Relaxed structures: amorphous Ni50Al23Y22Ta5

A learned potential made each cell by melting and quenching, and DFT then relaxed it at 0 K.

A cell of the glass, with its volume free (23 Al, 50 Ni, 5 Ta and 22 Y atoms), relaxed in r2SCAN:
100
Lattice="11.6938 0 0 0 11.6938 0 0 0 11.6938" pbc="T T T"
Ni 0.121 11.211 0.026
Y 6.055 10.074 0.16
Y 5.939 6.783 0.261
Al 9.11 6.935 0.329
Ni 0.116 7.057 0.313
Ni 10.44 9.075 0.271
Ni 0.37 2.73 0.483
Ni 10.153 1.377 0.59
Y 2.931 10.975 0.834
Ni 7.972 0.405 0.861
Ni 3.612 5.229 1.073
Ni 2.616 3.009 1.235
Al 5.646 1.069 1.281
Y 7.536 3.668 1.482
Ni 8.339 9.071 1.51
Y 2.772 7.84 1.605
Ni 0.619 9.557 1.941
Ta 10.073 10.926 1.857
Ni 9.809 5.416 1.985
Y 0.844 4.969 2.119
Al 10.285 3.017 2.295
Al 10.585 7.817 2.387
Y 0.944 1.073 2.527
Al 4.654 3.636 2.518
Ni 5.745 8.692 2.604
Ni 3.688 1.479 2.774
Ni 5.163 6.143 2.777
Ni 4.806 11.035 2.839
Ni 8.541 1.364 2.964
Ta 7.269 10.824 2.97
Y 7.783 6.983 3.241
Ni 2.187 3.21 3.779
Ni 3.919 8.054 3.89
Ni 9.494 9.495 3.87
Ta 6.157 1.625 3.989
Al 2.51 10.218 4.015
Ni 0.056 10.579 4.043
Ni 10.535 5.687 4.241
Ni 11.517 2.907 4.307
Al 10.323 0.77 4.467
Y 3.303 5.532 4.488
Al 6.203 4.42 4.617
Y 0.76 7.798 4.711
Ni 3.972 0.355 4.851
Ni 4.2 2.874 4.897
Al 5.065 9.851 4.885
Ni 8.08 0.423 5.244
Y 8.944 3.275 5.224
Al 7.665 9.567 5.437
Al 9.638 7.641 5.467
Al 0.736 4.58 5.602
Ni 8.087 5.871 5.762
Y 1.31 1.282 6.037
Y 5.719 7.068 6.048
Ni 3.147 8.343 6.106
Ni 1.191 9.977 6.196
Ta 10.323 10.268 6.161
Al 5.995 0.145 6.41
Ni 6.252 2.534 6.38
Ni 3.936 1.564 6.838
Ni 11.168 3.038 7.027
Ni 5.919 9.491 7.132
Ni 10.007 0.804 7.26
Al 1.944 6.572 7.298
Ni 8.096 10.915 7.384
Y 4.175 4.091 7.55
Y 10.267 5.634 7.55
Ni 11.248 8.33 7.45
Al 7.385 4.431 7.555
Y 3.488 10.692 7.583
Ta 7.744 1.583 8.175
Ni 4.076 7.446 8.209
Y 8.272 8.206 8.152
Al 0.224 10.588 8.341
Al 1.05 4.228 8.438
Ni 1.807 8.711 8.427
Ni 5.328 1.655 8.646
Ni 9.375 3.251 8.626
Al 2.829 1.656 8.997
Al 6.301 10.905 9.047
Al 5.926 6.033 9.09
Ni 0.435 6.619 9.242
Ni 5.832 8.443 9.482
Y 11.53 1.607 9.627
Ni 7.031 3.811 9.837
Ni 8.288 5.881 9.876
Ni 1.918 11.073 9.881
Ni 10.216 7.625 9.967
Al 3.605 9.163 10.14
Y 9.244 10.838 10.234
Ni 4.284 0.095 10.317
Y 2.681 6.189 10.33
Ni 1.933 3.569 10.529
Ni 6.584 1.034 10.629
Al 0.752 8.981 10.62
Al 8.599 2.202 10.739
Ni 7.927 8.448 10.761
Y 10.654 4.665 10.902
Y 4.659 3.123 10.989
Ni 2.09 1.348 11.295

A cell of the glass, with its volume free (23 Al, 50 Ni, 5 Ta and 22 Y atoms), relaxed in r2SCAN:
100
Lattice="11.6803 0 0 0 11.6803 0 0 0 11.6803" pbc="T T T"
Ni 6.002 4.755 0.044
Al 8.927 7.631 0.033
Ni 3.358 4.012 0.131
Ni 8.469 5.224 0.101
Ni 7.573 2.81 0.228
Ni 6.202 0.777 0.289
Al 6.435 6.9 0.858
Ni 2.571 10.38 1.022
Al 10.758 6.052 1.067
Ni 4.976 10.508 1.089
Y 11.536 10.898 1.141
Y 10.105 3.19 1.252
Y 1.825 7.455 1.442
Al 8.779 9.954 1.384
Ni 5.531 2.927 1.506
Y 3.395 1.372 1.562
Ni 4.494 8.079 1.673
Ni 0.673 1.794 1.842
Al 1.46 4.304 1.864
Ni 9.155 0.718 2.143
Al 7.249 4.548 2.073
Ta 4.302 5.189 2.117
Ni 10.596 8.309 2.204
Ni 6.854 8.884 2.193
Y 6.664 11.672 2.911
Ni 7.576 2.458 3.006
Al 3.551 9.996 3.046
Ni 5.884 6.693 3.217
Y 8.508 6.996 3.222
Ni 1.828 11.651 3.455
Ni 9.567 10.363 3.563
Al 11.002 0.733 3.837
Al 5.183 2.978 3.83
Ni 2.408 5.368 3.8
Al 3.628 7.385 3.979
Y 11.481 6.11 4.12
Ni 5.384 9.01 4.068
Y 0.538 9.426 4.122
Y 1.648 2.57 4.338
Ni 7.017 4.735 4.387
Ni 8.723 0.861 4.78
Y 9.446 3.485 4.796
Ni 4.692 5.121 4.759
Al 7.608 9.463 4.81
Ni 9.757 8.389 5.063
Y 4.353 0.179 5.341
Ni 6.73 2.141 5.425
Ni 3.092 9.324 5.374
Ni 6.486 6.922 5.538
Ni 1.675 7.347 5.506
Ni 8.942 6.015 5.945
Al 1.38 11.659 5.984
Al 1.663 4.935 6.064
Ni 10.923 1.566 6.229
Ni 7.033 11.481 6.227
Al 3.844 3.314 6.419
Al 5.428 9.159 6.39
Y 9.966 10.789 6.457
Al 6.562 4.303 6.657
Ni 0.682 9.332 6.773
Ni 11.13 4.966 6.9
Y 4.05 6.531 6.907
Al 10.866 7.402 6.925
Ni 1.403 2.572 6.988
Ta 8.378 1.93 7.306
Ni 3.209 1.073 7.571
Ni 8.883 4.35 7.659
Ni 1.297 6.764 7.745
Y 7.948 8.085 7.668
Ta 5.621 1.673 7.884
Ni 5.27 10.879 7.973
Al 10.856 2.95 8.193
Ni 6.303 6.11 8.174
Y 2.81 9.466 8.193
Ni 4.818 3.964 8.599
Al 7.646 11.181 8.601
Ni 5.345 8.406 8.85
Y 0.791 0.501 8.884
Y 1.881 4.413 8.915
Ni 9.743 0.781 9.017
Ta 7.242 4.241 9.557
Y 10.352 5.73 9.695
Y 10.372 9.651 9.729
Ni 7.152 1.649 9.761
Ni 3.064 2.274 9.777
Al 1.346 7.399 10.017
Ni 9.291 2.989 10.063
Ni 7.188 6.772 10.242
Y 4.185 11.664 10.255
Y 4.304 6.2 10.379
Ni 1.464 9.744 10.688
Al 5.18 2.755 10.758
Y 6.675 9.528 10.965
Ni 11.007 1.29 11.054
Al 3.704 8.901 11.2
Ni 1.701 0.45 11.334
Al 1.183 2.842 11.343
Ta 8.693 0.573 11.37
Ni 1.089 5.374 11.441
Ni 11.351 8.102 11.594

A cell of the glass, with its volume free (23 Al, 50 Ni, 5 Ta and 22 Y atoms), relaxed in r2SCAN:
100
Lattice="11.6722 0 0 0 11.6722 0 0 0 11.6722" pbc="T T T"
Ta 1.142 11.496 0.089
Ni 3.29 1.258 0.323
Y 5.335 4.904 0.425
Ni 11.191 1.585 0.836
Ni 2.972 3.708 0.801
Y 0.299 5.364 0.947
Y 7.622 7.033 0.895
Y 7.967 2.317 1.025
Ta 1.548 8.713 1.078
Ni 10.723 7.841 1.163
Al 4.647 8.311 1.305
Ni 6.803 9.48 1.396
Ni 10.959 10.458 1.403
Ni 8.28 11.304 1.416
Ni 9.03 4.818 1.488
Ni 2.954 6.582 1.54
Ni 4.948 2.538 1.799
Ni 2.802 10.828 1.823
Y 5.296 11.551 2.218
Al 10.64 3.25 2.415
Al 9.089 9.187 2.47
Ni 5.287 6.35 2.661
Y 1.911 1.657 2.762
Ni 6.406 4.025 2.942
Ni 3.033 8.76 3.085
Al 9.983 6.443 3.227
Ni 7.105 1.392 3.332
Y 10.014 0.463 3.386
Y 3.158 4.541 3.411
Al 1.234 6.983 3.395
Al 1.002 10.508 3.351
Ni 11.233 8.694 3.464
Ni 7.65 5.986 3.575
Ni 0.229 4.785 3.686
Ni 7.698 10.649 3.795
Y 6.119 8.438 4.064
Ni 3.381 10.89 4.238
Ni 3.575 6.894 4.482
Y 8.51 3.485 4.617
Ni 8.894 8.547 4.767
Al 5.712 5.379 4.86
Al 11.665 2.753 5.01
Ni 5.698 11.363 4.995
Y 5.235 2.286 5.069
Ni 1.057 0.413 5.204
Ni 7.946 0.719 5.406
Ni 10.443 5.07 5.514
Al 10.9 7.517 5.572
Y 2.024 8.906 5.719
Ni 2.33 2.617 5.786
Ni 4.645 9.421 5.967
Y 10.656 10.486 6.145
Ni 10.009 1.527 6.249
Ni 4 4.454 6.192
Al 3.348 0.279 6.35
Y 1.414 5.27 6.359
Y 8.113 6.424 6.527
Ta 4.255 6.841 6.808
Y 7.366 10.193 6.853
Ni 7.769 2.123 7.186
Al 0.563 1.453 7.341
Ni 9.476 8.354 7.474
Ni 1.588 10.723 7.517
Ni 10.83 6.204 7.62
Ni 3.815 2.587 7.652
Ni 6.186 7.835 7.866
Al 5.743 1.071 8.045
Y 10.014 3.6 8.201
Y 5.994 4.114 8.323
Ta 0.213 8.375 8.355
Al 9.205 0.663 8.46
Ni 3.268 5.014 8.49
Y 4.184 9.569 8.529
Ni 1.572 3.23 8.595
Ni 2.454 7.31 8.646
Al 0.006 11.109 9.131
Ni 9.568 10.033 9.204
Y 2.833 0.829 9.313
Al 0.717 5.344 9.3
Al 7.802 8.552 9.477
Al 4.786 6.706 9.553
Ni 11.407 1.672 9.76
Ni 7.656 2.123 9.8
Ni 7.093 6.326 9.75
Ni 1.789 9.63 10.012
Ni 3.505 3.369 10.152
Y 9.906 6.676 10.192
Y 6.838 11.161 10.533
Al 8.106 4.412 10.691
Ni 0.921 7.362 10.685
Ni 5.775 8.578 10.846
Al 5.364 2.108 10.882
Al 2.719 5.649 10.887
Al 11.137 9.294 10.939
Ni 3.338 7.982 10.956
Ta 9.844 0.13 11.109
Al 1.246 2.785 11.12
Ni 10.29 3.457 11.228
Al 3.78 10.376 11.384
Ni 8.844 9.411 11.622

A cell of the glass, with its volume free (23 Al, 50 Ni, 5 Ta and 22 Y atoms), relaxed in r2SCAN:
100
Lattice="11.6974 0 0 0 11.6974 0 0 0 11.6974" pbc="T T T"
Ni 4.092 0.931 0.342
Ni 6.645 7.548 0.413
Ni 10.132 2.5 0.467
Y 8.57 5.247 0.487
Y 11.442 7.454 0.526
Y 6.452 10.729 0.518
Y 1.475 2.489 0.711
Ni 4.478 8.303 0.899
Al 9.808 10.12 0.867
Ni 4.384 3.486 1.039
Y 2.464 5.617 1.1
Ni 0.399 9.971 1.234
Ni 8.796 0.558 1.302
Ni 5.167 5.899 1.489
Ni 2.044 11.687 1.598
Al 11.209 0.467 1.822
Ni 8.473 8.309 1.759
Ni 6.616 4.211 1.982
Ni 5.987 1.86 2.106
Al 11.26 4.577 2.098
Ni 2.109 8.405 2.101
Al 8.363 2.634 2.261
Al 3.782 10.209 2.259
Ni 9.776 6.608 2.633
Ta 3.665 1.592 2.762
Al 7.052 6.62 2.827
Ni 6.171 9.024 2.762
Al 8.179 10.402 2.849
Ni 10.628 2.438 2.926
Ni 2.158 3.752 3.093
Ta 4.271 7.435 3.166
Ni 10.516 9.315 3.153
Ni 5.549 11.478 3.189
Ni 1.12 1.399 3.42
Al 4.512 4.251 3.373
Ta 1.04 10.367 3.565
Ni 7.532 0.876 3.663
Y 0.371 6.948 4.069
Ni 6.596 3.089 4.162
Y 9.107 4.584 4.345
Ni 3.054 11.58 4.393
Y 9.984 0.242 4.509
Ni 0.278 3.497 4.499
Ni 2.676 8.831 4.559
Ni 6.053 5.481 4.707
Al 4.758 9.9 4.763
Y 8.687 8.11 4.873
Ni 5.956 7.92 5.024
Ni 7.113 10.444 4.953
Ni 2.848 2.369 5.055
Y 3.154 5.841 5.61
Al 0.878 1.134 5.706
Y 5.436 1.088 5.767
Ni 8.006 1.826 5.756
Al 11.4 9.453 5.901
Ni 4.656 3.724 5.97
Ni 11.072 5.125 6.137
Al 7.006 3.833 6.449
Ni 1.635 8.003 6.506
Al 1.251 3.704 6.633
Ni 4.122 8.397 6.714
Ni 10.832 7.29 6.862
Al 8.336 11.467 6.904
Al 6.154 9.748 7.028
Y 2.532 10.64 6.966
Ni 8.764 5.766 7.064
Ni 10.929 11.512 7.059
Y 10.092 2.743 7.218
Y 6.055 6.438 7.294
Al 3.226 2.229 7.622
Ni 1.117 5.903 7.669
Ni 0.887 1.692 8.02
Ni 3.555 4.662 8.054
Y 9.036 8.839 8.171
Al 7.356 1.798 8.326
Ni 5.404 3.194 8.431
Al 3.08 7.095 8.508
Ta 0.543 8.388 8.64
Al 7.582 4.422 8.964
Ni 7.077 11.009 8.971
Al 0.446 11.199 9.053
Y 10.369 5.725 9.188
Y 4.76 0.299 9.313
Ta 1.616 4.08 9.366
Ni 7.568 6.679 9.752
Y 5.578 8.619 9.786
Ni 2.148 1.111 9.995
Ni 9.205 3.064 9.99
Y 9.317 0.147 10.106
Al 11.436 2.224 10.08
Ni 1.255 6.398 10.132
Al 3.83 2.815 10.447
Ni 10.865 9.468 10.409
Y 5.006 5.476 10.479
Ni 3.131 7.531 10.919
Al 8.651 8.354 11.043
Y 2.367 10.015 11.103
Ni 0.11 0.054 11.331
Y 6.779 2.376 11.28
Ni 11.631 4.486 11.286

A cell of the glass, with its volume free (23 Al, 50 Ni, 5 Ta and 22 Y atoms), relaxed in r2SCAN:
100
Lattice="11.6822 0 0 0 11.6822 0 0 0 11.6822" pbc="T T T"
Ni 11.092 0.77 0.027
Ni 8.064 3.945 0.002
Ni 1.681 9.052 0.099
Ni 5.117 10.551 0.099
Al 4.138 8.264 0.195
Al 8.836 1.512 0.636
Y 5.447 5.195 0.636
Y 8.375 7.135 0.595
Ni 10.929 8.19 0.671
Ni 10.679 3.05 0.937
Ni 2.846 3.85 0.949
Ni 6.943 9.39 1.022
Al 3.028 10.538 1.333
Ni 6.797 0.214 1.541
Ni 0.526 10.694 1.58
Al 6.582 2.571 1.748
Y 9.456 10.286 1.723
Al 0.694 4.285 2.141
Ni 11.189 6.32 2.073
Al 5.752 7.689 2.238
Ni 10.654 0.947 2.315
Y 1.668 1.444 2.266
Ni 3.319 8.378 2.483
Y 8.97 4.385 2.615
Ta 0.872 8.451 2.599
Ni 5.221 10.003 2.596
Ni 4.32 2.978 2.651
Al 4.69 0.573 2.766
Ni 8.539 1.621 3.024
Y 3.227 5.75 3.133
Ni 6 4.685 3.183
Ni 7.676 8.782 3.249
Ni 7.426 6.467 3.466
Ta 9.721 7.505 3.745
Al 11.408 11.141 4.027
Ta 2.592 10.448 4.146
Ni 2.002 3.539 4.153
Y 7.283 11.194 4.171
Y 11.005 2.534 4.475
Al 3.636 1.848 4.766
Y 6.749 2.681 4.841
Ni 2.336 7.929 4.837
Y 0.337 5.763 4.905
Ni 9.519 9.651 5.04
Ni 1.427 0.986 5.084
Ni 4.416 4.189 5.123
Y 5.094 8.379 5.052
Ni 4.671 11.307 5.121
Ni 9.136 5.399 5.291
Al 0.2 8.989 5.314
Al 6.7 5.596 5.547
Ni 7.98 7.688 5.553
Al 3.155 5.964 6.15
Ni 10.339 7.403 6.202
Ni 2.976 9.665 6.628
Ni 4.986 2.209 6.67
Ni 6.394 0.158 6.817
Y 9.161 0.77 6.787
Al 7.444 9.606 6.799
Al 10.303 3.918 6.984
Ta 1.109 11.209 6.952
Y 2.128 3.175 7.144
Ni 7.888 3.665 7.097
Ni 11.59 1.753 7.253
Ni 6.312 7.404 7.323
Al 3.908 0.249 7.357
Ni 5.176 9.892 7.661
Y 1.097 7.688 7.761
Y 5.325 4.741 7.928
Al 4.08 7.729 7.955
Y 8.751 6.253 8.191
Y 10.097 9.515 8.152
Al 6.647 1.947 8.416
Ni 2.525 5.655 8.618
Ni 7.716 11.034 8.696
Ni 2.229 0.713 8.969
Ni 4.151 2.228 8.998
Al 11.647 5.223 8.993
Ni 1.185 10.007 9.19
Al 11.523 0.426 9.255
Ni 5.54 0 9.446
Y 9.362 2.877 9.622
Y 6.412 8.547 9.803
Ni 2.8 8.057 9.855
Ta 3.517 10.374 9.882
Ni 4.568 6.412 10.053
Ni 10.71 7.347 10.106
Ni 9.4 0.067 10.202
Ni 5.945 3.57 10.245
Ni 7.075 5.648 10.2
Al 3.538 4.196 10.26
Ni 9.009 9.265 10.725
Ni 7.061 1.671 10.814
Y 1.025 2.764 10.754
Al 11.291 10.061 10.964
Al 7.35 11.057 11.075
Ni 1.668 11.597 11.22
Al 10.401 5.152 11.459
Y 1.616 6.328 11.535
Y 4.292 1.499 11.563

A cell of the glass, with its volume free (23 Al, 50 Ni, 5 Ta and 22 Y atoms), relaxed in r2SCAN:
100
Lattice="11.7004 0 0 0 11.7004 0 0 0 11.7004" pbc="T T T"
Y 5.41 9.715 0.062
Y 8.796 8.722 0.186
Al 7.096 0.874 0.273
Ta 2.259 1.685 0.403
Y 9.088 3.417 0.609
Ni 11.666 9.252 0.687
Ni 10.423 5.848 1.004
Ni 4.767 1.178 1.056
Ni 2.468 8.962 1.126
Al 0.826 4.61 1.336
Y 3.663 6.248 1.337
Ni 0.841 7.075 1.404
Ni 8.069 10.985 1.623
Ni 0.731 11.415 1.646
Ni 6.048 4.758 1.797
Ta 8.189 6.155 1.936
Ni 5.995 7.39 1.855
Al 3.309 11.125 1.914
Ni 6.797 2.481 2.045
Al 11.639 2.072 2.113
Al 3.85 3.155 2.131
Al 10.294 10.44 2.436
Ni 9.264 1.381 2.513
Ni 4.438 9.073 2.526
Al 10.474 7.633 2.641
Ni 2.136 1.256 2.83
Y 6.031 0.311 3.364
Ni 1.653 3.608 3.382
Ni 7.879 4.247 3.429
Al 1.509 6.053 3.518
Y 7.354 8.949 3.492
Y 1.261 9.39 3.51
Ni 3.736 4.862 3.825
Y 10.554 4.519 3.871
Al 6.098 5.957 3.863
Ni 8.714 11.344 4.037
Al 5.761 3.322 4.054
Ni 8.765 6.781 4.343
Ni 4.041 10.456 4.415
Ni 9.856 9.16 4.577
Y 11.15 0.78 4.682
Al 8.236 2.214 4.669
Ni 11.503 7.281 4.725
Y 3.806 7.646 4.838
Y 3.242 1.486 5.206
Ni 0.891 2.948 5.452
Ni 6.472 7.353 5.678
Al 5.647 9.613 6.044
Ni 6.187 2.188 6.193
Ni 1.473 8.19 6.244
Y 4.464 4.679 6.316
Al 2.632 10.262 6.342
Y 7.86 4.972 6.361
Y 1.004 5.539 6.479
Ni 10.034 6.928 6.465
Y 7.865 11.595 6.514
Al 8.274 8.57 6.593
Y 11.128 9.708 6.845
Ni 4.7 11.569 6.838
Al 10.817 2.903 7.044
Ni 0.64 0.941 7.121
Ni 8.449 2.407 7.523
Al 2.009 2.958 7.64
Ni 4.319 2.276 7.717
Al 5.511 7.42 7.769
Ni 10.173 5.037 7.923
Ni 3.071 7.484 7.862
Ni 6.277 3.547 8.247
Ni 6.53 9.805 8.248
Al 9.972 0.648 8.436
Ni 0.171 7.347 8.377
Ta 2.708 0.333 8.46
Ni 1.691 9.426 8.468
Ni 9.015 9.833 8.747
Al 4.125 9.673 8.844
Ta 9.401 7.249 8.878
Y 5.954 0.686 9.086
Ni 6.704 5.854 9.15
Ni 0.256 11.262 9.074
Y 3.757 5.163 9.234
Al 8.321 4.164 9.333
Ni 10.247 2.825 9.445
Al 0.659 1.756 9.65
Ni 7.246 8.204 9.698
Ni 3.031 2.439 9.826
Al 11.179 9.278 9.891
Ni 8.149 1.823 10.037
Y 0.191 4.905 9.991
Ni 4.807 7.575 9.996
Y 2.005 7.683 10.531
Ni 7.72 10.783 10.452
Ni 3.814 0.138 10.753
Ni 8.744 5.958 10.925
Ni 10.926 7.239 10.965
Ta 1.699 10.699 11.114
Y 5.635 3.398 11.157
Al 6.42 6.473 11.421
Y 10.256 0.276 11.465
Ni 0.019 2.84 11.606
Ni 2.637 4.11 11.555
